Relaxed structures from a DFT study of SiH3CH2CHCH2 adsorbed on Ni-terminated δ-Ni2Si(100) (axes b < a < c)

They can include metastable forms and reference structures, such as a clean host or a free molecule. Learned potentials proposed many of the starting structures, and made any amorphous part.

A slab (C3H8Ni48Si25), relaxed in rev-vdW-DF2 with the first 32 atoms held:
84
Lattice="10.2355 0 0 -0.551 10.2207 0 0 0 22.5" pbc="T T F"
Ni 0.311 1.679 6
Ni 7.85 4.234 6
Ni 5.154 6.789 6
Ni 2.457 9.344 6
Ni 4.737 0.949 6.646
Ni 2.041 3.504 6.646
Ni 9.58 6.059 6.646
Ni 6.883 8.614 6.646
Si 9.008 0.055 6.872
Si 6.311 2.61 6.872
Si 3.615 5.165 6.872
Si 0.918 7.72 6.872
Si 2.542 1.332 7.232
Si -0.155 3.887 7.232
Si 7.384 6.443 7.232
Si 4.687 8.998 7.232
Ni 8.507 2.226 7.459
Ni 5.81 4.782 7.459
Ni 3.114 7.337 7.459
Ni 0.417 9.892 7.459
Ni 6.777 0.401 8.104
Ni 4.081 2.956 8.104
Ni 1.384 5.511 8.104
Ni 8.923 8.067 8.104
Ni 0.762 2.154 8.508
Ni 8.3 4.709 8.508
Ni 5.604 7.264 8.508
Ni 2.907 9.819 8.508
Ni 9.268 0.329 9.154
Ni 6.571 2.884 9.154
Ni 3.874 5.439 9.154
Ni 1.178 7.994 9.154
Si 5.004 1.216 9.314
Si 2.296 3.778 9.302
Si 9.832 6.34 9.347
Si 7.144 8.886 9.356
Si 6.057 5.041 9.716
Si 8.729 2.473 9.8
Si 3.337 7.571 9.785
Si 0.651 10.139 9.786
Ni 2.796 1.598 9.905
Ni 0.067 4.131 9.918
Ni 7.621 6.694 9.941
Ni 4.92 9.235 9.931
Ni 7.217 0.821 10.531
Ni 9.336 8.521 10.529
Ni 4.589 3.454 10.623
Ni 1.746 5.954 10.582
Ni 5.201 6.734 11.043
Ni 2.5 9.402 11.038
Ni 0.357 1.711 11.055
Ni 7.752 4.277 11.094
Ni 4.726 0.944 11.533
Ni 2.031 3.48 11.519
Ni 9.544 5.995 11.576
Ni 6.833 8.579 11.588
Si 3.562 5.107 12.036
Si 2.527 1.306 12.219
Ni 8.49 2.203 12.216
Si 6.253 2.572 12.188
Si -0.143 3.864 12.239
Ni 3.1 7.331 12.176
Si 0.842 7.621 12.223
Ni 0.392 9.846 12.227
Si 7.348 6.409 12.27
Si 4.665 8.999 12.267
Si 8.384 10.2 12.282
Ni 5.759 4.797 12.678
Ni 6.732 0.39 12.882
Ni 8.878 8.018 12.864
Ni 4.044 2.897 12.973
Ni 1.414 5.459 13.013
H 5.997 5.325 14.125
H 3.81 2.74 14.505
Si 4.751 4.199 14.684
C 1.994 5.017 15.013
C 0.974 5.963 14.972
H 1.71 3.962 15.104
H -0.069 5.662 15.088
H 3.65 6.395 15.172
H 1.196 7.013 15.177
C 3.412 5.345 15.414
H 5.617 3.676 15.787
H 3.484 5.247 16.515

A slab (C3H8Ni48Si25), relaxed in rev-vdW-DF2 with the first 32 atoms held:
84
Lattice="10.2355 0 0 -0.551 10.2207 0 0 0 22.5" pbc="T T F"
Ni 0.311 1.679 6
Ni 7.85 4.234 6
Ni 5.154 6.789 6
Ni 2.457 9.344 6
Ni 4.737 0.949 6.646
Ni 2.041 3.504 6.646
Ni 9.58 6.059 6.646
Ni 6.883 8.614 6.646
Si 9.008 0.055 6.872
Si 6.311 2.61 6.872
Si 3.615 5.165 6.872
Si 0.918 7.72 6.872
Si 2.542 1.332 7.232
Si -0.155 3.887 7.232
Si 7.384 6.443 7.232
Si 4.687 8.998 7.232
Ni 8.507 2.226 7.459
Ni 5.81 4.782 7.459
Ni 3.114 7.337 7.459
Ni 0.417 9.892 7.459
Ni 6.777 0.401 8.104
Ni 4.081 2.956 8.104
Ni 1.384 5.511 8.104
Ni 8.923 8.067 8.104
Ni 0.762 2.154 8.508
Ni 8.3 4.709 8.508
Ni 5.604 7.264 8.508
Ni 2.907 9.819 8.508
Ni 9.268 0.329 9.154
Ni 6.571 2.884 9.154
Ni 3.874 5.439 9.154
Ni 1.178 7.994 9.154
Si 9.836 6.327 9.277
Si 7.136 8.897 9.326
Si 4.995 1.225 9.362
Si 2.31 3.769 9.351
Si 0.662 10.154 9.718
Si 8.738 2.458 9.801
Si 6.043 5.027 9.789
Si 3.339 7.572 9.792
Ni 2.78 1.581 9.945
Ni 0.077 4.122 9.904
Ni 7.63 6.712 9.899
Ni 4.915 9.244 9.933
Ni 7.174 0.86 10.535
Ni 4.508 3.396 10.533
Ni 1.814 5.891 10.573
Ni 9.381 8.608 10.62
Ni 5.205 6.835 11.04
Ni 2.406 9.383 11.041
Ni 0.353 1.584 11.091
Ni 7.876 4.273 11.062
Ni 9.551 6.047 11.48
Ni 4.701 0.897 11.593
Ni 1.969 3.468 11.583
Ni 6.885 8.594 11.552
Si 0.869 7.672 11.988
Ni 8.483 2.204 12.22
Si -0.186 3.9 12.222
Ni 5.762 4.755 12.231
Si 3.51 5.077 12.239
Si 7.366 6.419 12.216
Ni 3.102 7.309 12.199
Si 8.417 10.206 12.214
Si 2.505 1.3 12.274
Si 6.236 2.532 12.29
Si 4.684 8.969 12.265
Ni 0.432 9.841 12.661
Ni 6.761 0.351 12.886
Ni 4.026 2.911 12.871
Ni 1.307 5.581 12.997
Ni 8.904 7.995 12.974
H 0.943 10.137 14.094
H 8.857 7.669 14.502
Si -0.016 8.737 14.661
C 0.616 5.223 14.906
H 9.795 5.485 15.008
C 1.605 6.209 14.98
H 0.872 4.183 15.121
H 2.627 5.861 15.173
H 2.307 8.22 15.222
C 1.376 7.65 15.388
H 9.644 9.531 15.791
H 1.211 7.656 16.483

A slab (C3H8Ni48Si25), relaxed in rev-vdW-DF2 with the first 32 atoms held:
84
Lattice="10.2355 0 0 -0.551 10.2207 0 0 0 22.5" pbc="T T F"
Ni 0.311 1.679 6
Ni 7.85 4.234 6
Ni 5.154 6.789 6
Ni 2.457 9.344 6
Ni 4.737 0.949 6.646
Ni 2.041 3.504 6.646
Ni 9.58 6.059 6.646
Ni 6.883 8.614 6.646
Si 9.008 0.055 6.872
Si 6.311 2.61 6.872
Si 3.615 5.165 6.872
Si 0.918 7.72 6.872
Si 2.542 1.332 7.232
Si -0.155 3.887 7.232
Si 7.384 6.443 7.232
Si 4.687 8.998 7.232
Ni 8.507 2.226 7.459
Ni 5.81 4.782 7.459
Ni 3.114 7.337 7.459
Ni 0.417 9.892 7.459
Ni 6.777 0.401 8.104
Ni 4.081 2.956 8.104
Ni 1.384 5.511 8.104
Ni 8.923 8.067 8.104
Ni 0.762 2.154 8.508
Ni 8.3 4.709 8.508
Ni 5.604 7.264 8.508
Ni 2.907 9.819 8.508
Ni 9.268 0.329 9.154
Ni 6.571 2.884 9.154
Ni 3.874 5.439 9.154
Ni 1.178 7.994 9.154
Si 2.312 3.776 9.346
Si 9.829 6.331 9.251
Si 4.999 1.225 9.357
Si 7.14 8.897 9.368
Si 3.363 7.598 9.706
Si 8.74 2.464 9.794
Si 6.021 5.026 9.805
Si 0.643 10.129 9.79
Ni 2.775 1.575 9.937
Ni 0.1 4.15 9.901
Ni 7.598 6.682 9.913
Ni 4.926 9.249 9.935
Ni 7.187 0.842 10.534
Ni 4.507 3.378 10.535
Ni 1.927 6.001 10.65
Ni 9.291 8.517 10.562
Ni 0.373 1.742 11.031
Ni 7.861 4.232 11.072
Ni 5.041 6.832 11.094
Ni 2.516 9.29 11.058
Ni 9.55 6.025 11.431
Ni 4.695 0.93 11.588
Ni 2.01 3.529 11.579
Ni 6.865 8.527 11.604
Si 0.923 7.689 11.966
Ni 8.493 2.131 12.23
Si 10.022 3.847 12.202
Ni 5.75 4.757 12.221
Si 7.375 6.378 12.236
Si 4.662 8.978 12.234
Ni 0.392 9.891 12.191
Si 2.517 1.341 12.268
Si 6.251 2.542 12.29
Si 3.502 5.156 12.299
Si 8.379 10.113 12.332
Ni 3.085 7.383 12.77
Ni 6.731 0.349 12.883
Ni 4.035 2.948 12.893
Ni 1.18 5.522 12.963
Ni 9.028 7.893 12.956
H 1.165 5.342 14.477
H 8.984 7.991 14.474
Si 0.093 6.788 14.573
H 4.75 7.439 14.702
H 3.002 9.174 14.655
C 3.696 7.16 14.768
C 2.705 8.133 14.82
H 3.496 6.159 15.158
C 1.36 7.924 15.459
H 9.536 6.06 15.619
H 0.866 8.895 15.614
H 1.51 7.468 16.455

A slab (C3H8Ni48Si25), relaxed in rev-vdW-DF2 with the first 32 atoms held:
84
Lattice="10.2355 0 0 -0.551 10.2207 0 0 0 22.5" pbc="T T F"
Ni 0.311 1.679 6
Ni 7.85 4.234 6
Ni 5.154 6.789 6
Ni 2.457 9.344 6
Ni 4.737 0.949 6.646
Ni 2.041 3.504 6.646
Ni 9.58 6.059 6.646
Ni 6.883 8.614 6.646
Si 9.008 0.055 6.872
Si 6.311 2.61 6.872
Si 3.615 5.165 6.872
Si 0.918 7.72 6.872
Si 2.542 1.332 7.232
Si -0.155 3.887 7.232
Si 7.384 6.443 7.232
Si 4.687 8.998 7.232
Ni 8.507 2.226 7.459
Ni 5.81 4.782 7.459
Ni 3.114 7.337 7.459
Ni 0.417 9.892 7.459
Ni 6.777 0.401 8.104
Ni 4.081 2.956 8.104
Ni 1.384 5.511 8.104
Ni 8.923 8.067 8.104
Ni 0.762 2.154 8.508
Ni 8.3 4.709 8.508
Ni 5.604 7.264 8.508
Ni 2.907 9.819 8.508
Ni 9.268 0.329 9.154
Ni 6.571 2.884 9.154
Ni 3.874 5.439 9.154
Ni 1.178 7.994 9.154
Si 4.991 1.226 9.341
Si 9.851 6.328 9.338
Si 7.136 8.887 9.3
Si 2.299 3.777 9.371
Si 8.76 2.489 9.715
Si 0.656 10.154 9.749
Si 6.054 5.028 9.793
Si 3.342 7.585 9.793
Ni 2.776 1.581 9.943
Ni 7.636 6.702 9.913
Ni 4.924 9.256 9.922
Ni 0.082 4.133 9.952
Ni 4.473 3.419 10.519
Ni 1.823 5.93 10.53
Ni 7.234 0.94 10.584
Ni 9.429 8.533 10.611
Ni 5.195 6.838 11.04
Ni 0.245 1.653 11.057
Ni 7.891 4.131 11.092
Ni 2.397 9.378 11.067
Ni 6.86 8.591 11.518
Ni 4.726 0.884 11.571
Ni 1.982 3.434 11.609
Ni 9.522 6.026 11.561
Si 8.951 -0.001 11.978
Si 6.269 2.54 12.109
Ni 5.762 4.752 12.196
Si 7.349 6.409 12.233
Ni 3.09 7.298 12.209
Si 0.846 7.652 12.182
Si 2.532 1.286 12.266
Si -0.201 3.851 12.283
Si 3.52 5.066 12.299
Si 4.687 8.974 12.267
Ni 0.378 9.895 12.573
Ni 8.53 2.168 12.701
Ni 6.793 0.355 12.943
Ni 4.073 2.885 12.864
Ni 1.318 5.481 12.869
Ni 8.853 8.044 12.968
H 1.319 0.189 13.976
H 8.574 8.007 14.504
C 8.26 2.743 14.634
H 7.381 3.391 14.597
Si 9.653 9.369 14.599
H 7.064 0.95 14.725
C 8.123 1.335 14.656
H 9.143 3.183 15.106
C 9.132 0.495 15.411
H 0.267 8.836 15.71
H 9.858 1.17 15.897
H 8.05 10.199 16.232

A slab (C3H8Ni48Si25), relaxed in rev-vdW-DF2 with the first 32 atoms held:
84
Lattice="10.2355 0 0 -0.551 10.2207 0 0 0 22.5" pbc="T T F"
Ni 0.311 1.679 6
Ni 7.85 4.234 6
Ni 5.154 6.789 6
Ni 2.457 9.344 6
Ni 4.737 0.949 6.646
Ni 2.041 3.504 6.646
Ni 9.58 6.059 6.646
Ni 6.883 8.614 6.646
Si 9.008 0.055 6.872
Si 6.311 2.61 6.872
Si 3.615 5.165 6.872
Si 0.918 7.72 6.872
Si 2.542 1.332 7.232
Si -0.155 3.887 7.232
Si 7.384 6.443 7.232
Si 4.687 8.998 7.232
Ni 8.507 2.226 7.459
Ni 5.81 4.782 7.459
Ni 3.114 7.337 7.459
Ni 0.417 9.892 7.459
Ni 6.777 0.401 8.104
Ni 4.081 2.956 8.104
Ni 1.384 5.511 8.104
Ni 8.923 8.067 8.104
Ni 0.762 2.154 8.508
Ni 8.3 4.709 8.508
Ni 5.604 7.264 8.508
Ni 2.907 9.819 8.508
Ni 9.268 0.329 9.154
Ni 6.571 2.884 9.154
Ni 3.874 5.439 9.154
Ni 1.178 7.994 9.154
Si 4.991 1.219 9.277
Si 7.152 8.882 9.326
Si 2.291 3.786 9.351
Si 9.841 6.332 9.361
Si 8.755 2.485 9.719
Si 6.033 5.02 9.791
Si 3.346 7.583 9.789
Si 0.636 10.135 9.8
Ni 2.764 1.576 9.905
Ni 0.081 4.139 9.945
Ni 7.618 6.684 9.933
Ni 4.943 9.258 9.899
Ni 1.8 5.962 10.533
Ni 9.36 8.488 10.536
Ni 7.293 0.888 10.62
Ni 4.437 3.406 10.572
Ni 7.892 4.187 11.041
Ni 5.197 6.844 11.04
Ni 0.216 1.716 11.09
Ni 2.495 9.373 11.061
Ni 4.727 0.921 11.481
Ni 2.01 3.431 11.583
Ni 9.531 6.02 11.593
Ni 6.863 8.617 11.553
Si 6.268 2.559 11.986
Si 8.942 0.012 12.214
Si 2.558 1.303 12.224
Ni 5.784 4.769 12.197
Si 3.533 5.058 12.237
Ni 3.091 7.288 12.231
Si 4.665 8.98 12.216
Ni 0.397 9.868 12.221
Si -0.183 3.85 12.274
Si 7.356 6.439 12.265
Si 0.845 7.642 12.288
Ni 8.458 2.239 12.659
Ni 1.343 5.455 12.87
Ni 8.875 8.049 12.886
Ni 6.707 0.381 12.975
Ni 4.157 2.886 12.996
H 8.73 2.766 14.09
H 6.379 0.325 14.502
Si 7.379 1.737 14.659
C 3.841 2.192 14.911
H 4.156 1.151 15.02
C 4.777 3.229 14.976
H 2.79 2.397 15.126
H 6.75 4.034 15.211
H 4.379 4.234 15.159
C 6.227 3.077 15.384
H 8.202 1.203 15.789
H 6.245 2.917 16.48
